Relaxed surfaces of LiAlSnSe4 (I-4)

Miller indices refer to the conventional cell with roughly a = 5.9 Å, c = 10.7 Å. A slab's termination, or an adsorbate's site, needn't be the most stable one. Unless it was free, the lattice is the bulk crystal's, which may come from another functional.

A (101) slab (3 Al, 3 Li, 12 Se and 3 Sn atoms), relaxed in r2SCAN+rVV10 with the first 9 atoms held:
21
Lattice="5.8404 0 0 -2.9202 6.0959 0 0 0 29.1013" pbc="T T F"
Li 2.92 3.298 11.708
Se 4.397 1.293 12.267
Al 0 5.647 12.99
Se 1.47 3.9 13.719
Sn 0 1.899 14.271
Se -1.477 5.981 14.846
Se 4.371 2.518 16.253
Li 2.92 0.5 16.835
Se 1.477 4.591 17.393
Se -1.519 4.119 7.203
Se 4.44 0.449 8.137
Al 3.262 2.425 8.369
Sn 0.06 4.732 9.119
Se 1.376 2.581 9.721
Se -1.438 5.32 11.066
Al 0.028 2.858 18.157
Se 1.454 1.059 18.785
Sn 2.816 5.219 19.483
Se -1.449 3.232 19.97
Li -0.326 4.918 21.487
Se 1.961 5.733 21.713

A (110) slab (8 Al, 8 Li, 32 Se and 8 Sn atoms), relaxed in r2SCAN+rVV10:
56
Lattice="8.2595 0 0 0 10.7019 0 0 0 30.8097" pbc="T T F"
Se 4.908 6.607 7.031
Se 0.341 7.396 7.815
Al 6.346 8.052 8.139
Se 2.406 3.546 8.454
Sn 8.191 0.643 8.823
Li 4.264 1.698 8.843
Sn 4.213 5.139 9.013
Se 1.634 8.99 9.04
Se 5.822 10.077 9.028
Se 6.294 3.606 9.272
Li 0.391 4.828 9.337
Se 4.161 6.72 11.037
Al 2.008 7.775 11.155
Se 0.06 1.412 11.345
Se 8.248 6.516 11.256
Se 4.074 1.547 11.436
Al 6.266 2.547 11.456
Li 4.148 5.337 13.237
Se 2.066 9.02 13.196
Se 6.165 9.016 13.287
Sn 4.124 10.535 13.304
Li 8.244 10.522 13.274
Se 2.1 3.819 13.369
Se 6.167 3.824 13.467
Sn 0.007 5.235 13.461
Se 8.256 1.406 15.323
Se 4.141 1.301 15.39
Al 2.103 2.548 15.39
Se 4.118 6.652 15.42
Al 6.157 7.899 15.42
Se 0.004 6.757 15.487
Se 2.092 9.175 17.342
Sn 8.252 10.586 17.348
Se 6.159 9.17 17.441
Se 2.094 3.665 17.523
Li 0.016 5.171 17.536
Sn 4.136 5.184 17.506
Se 6.194 3.669 17.614
Li 4.111 10.688 17.573
Se 4.186 6.898 19.374
Al 1.993 7.897 19.354
Se 8.2 6.763 19.465
Se 0.012 1.165 19.554
Al 6.252 2.424 19.655
Se 4.099 1.369 19.772
Se 1.966 8.957 21.538
Li 7.869 10.179 21.473
Se 6.626 3.639 21.77
Se 2.438 4.726 21.781
Sn 4.047 10.489 21.797
Sn 0.068 5.994 21.987
Li 3.995 7.049 21.967
Se 5.854 8.897 22.356
Al 1.913 2.701 22.67
Se 7.918 2.045 22.994
Se 3.352 1.256 23.778

A (211) slab (5 Al, 5 Li, 20 Se and 5 Sn atoms), relaxed in r2SCAN+rVV10 with the first 12 atoms held:
35
Lattice="6.7592 0 0 -0.8104 10.6419 0 0 0 26.6873" pbc="T T F"
Se 1.629 8.37 11.673
Sn 5.949 9.039 11.935
Se 0.543 4.369 12.215
Al 5.092 5.225 12.569
Se 6.682 0.748 12.904
Li 4.236 1.41 13.204
Se 4.756 7.413 13.485
Se 4.153 3.754 14.211
Sn 1.713 4.424 14.473
Se 2.256 10.395 14.752
Al 0.856 0.609 15.107
Se 1.636 6.774 15.442
Se 3.093 3.711 6.994
Se 1.949 8.181 7.771
Al 1.147 4.433 8.03
Se -0.121 2.498 8.536
Se 0.359 6.576 8.574
Sn 4.232 3.097 9.197
Se 5.005 9.227 9.592
Al 2.643 9.379 9.782
Se 4.145 5.361 10.353
Se 3.16 1.168 10.51
Li 1.692 6.084 10.775
Li 0.824 2.087 10.969
Li 5.991 7.421 15.848
Se 0.495 2.8 15.988
Se 5.836 9.779 16.666
Sn 3.396 10.459 17.125
Se 4.721 5.861 17.252
Al 2.498 6.547 17.712
Li 2.113 2.923 18.054
Se 4.321 1.938 18.452
Se 2.236 8.745 18.588
Se 1.432 5.021 19.197
Sn 5.543 4.532 19.316

A (121) slab (5 Al, 5 Li, 20 Se and 5 Sn atoms), relaxed in r2SCAN+rVV10 with the first 16 atoms held:
35
Lattice="6.7592 0 0 0.8104 10.6419 0 0 0 28.5319" pbc="T T F"
Al 5.903 5.417 11.58
Se 3.693 4.565 11.945
Li 5.046 9.231 12.215
Se 2.6 8.554 12.48
Se 1.193 1.575 13.192
Sn 2.523 6.218 13.484
Se 6.843 5.563 13.78
Al 1.667 10.033 14.118
Se 6.216 9.181 14.482
Li 6.759 3.205 14.752
Se 4.313 2.528 15.017
Se 3.716 6.191 15.73
Sn 4.236 0.192 16.021
Se 2.607 10.179 16.317
Al 3.38 4.007 16.655
Se 1.17 3.155 17.02
Se 4.241 1.253 7.463
Li 6.771 10.136 7.752
Se 5.073 8.344 8.859
Al 3.493 0.027 9.248
Li 4.435 3.048 9.15
Se 1.887 10.391 9.504
Se 6.806 3.871 9.951
Se 6.368 7.663 10.764
Sn 6.732 1.504 10.95
Se 4.253 0.972 11.357
Li 2.685 7.823 17.357
Se 6.899 7.413 17.605
Sn 6.48 5.024 17.88
Se 5.266 0.252 18.343
Se 4.384 4.106 18.828
Al 5.701 8.765 19.377
Se 3.527 7.952 19.706
Sn 2.149 10.197 20.086
Se 7.011 8.888 21.29

A (112) slab (4 Al, 4 Li, 16 Se and 4 Sn atoms), relaxed in r2SCAN+rVV10 with the first 14 atoms held:
28
Lattice="6.7592 0 0 0 8.2595 0 0 0 25.0144" pbc="T T F"
Sn 4.236 0 10.409
Li 4.236 4.13 10.409
Al 0.856 6.195 10.409
Se 1.796 0.019 11.128
Se 1.79 4.111 11.136
Se 5.429 2.06 11.306
Se 5.406 6.2 11.336
Li 1.713 0 13.679
Al 5.092 2.065 13.679
Sn 1.713 4.13 13.679
Se 6.032 4.148 14.397
Se 6.026 8.241 14.406
Se 2.883 2.07 14.605
Se 2.906 6.189 14.576
Sn 0.118 4.295 6.604
Li 0.101 0.108 7.645
Se 4.341 0.144 7.838
Al 3.379 2.295 7.784
Se 4.431 4.31 7.791
Se 1.105 2.278 8.072
Se 1.174 6.23 8.077
Al 2.448 6.179 16.869
Sn 6.107 0.157 16.974
Li 5.854 4.166 16.982
Se 0.363 6.232 17.82
Se 0.039 2.165 18.131
Se 3.827 7.676 18.208
Se 3.899 5.26 18.465
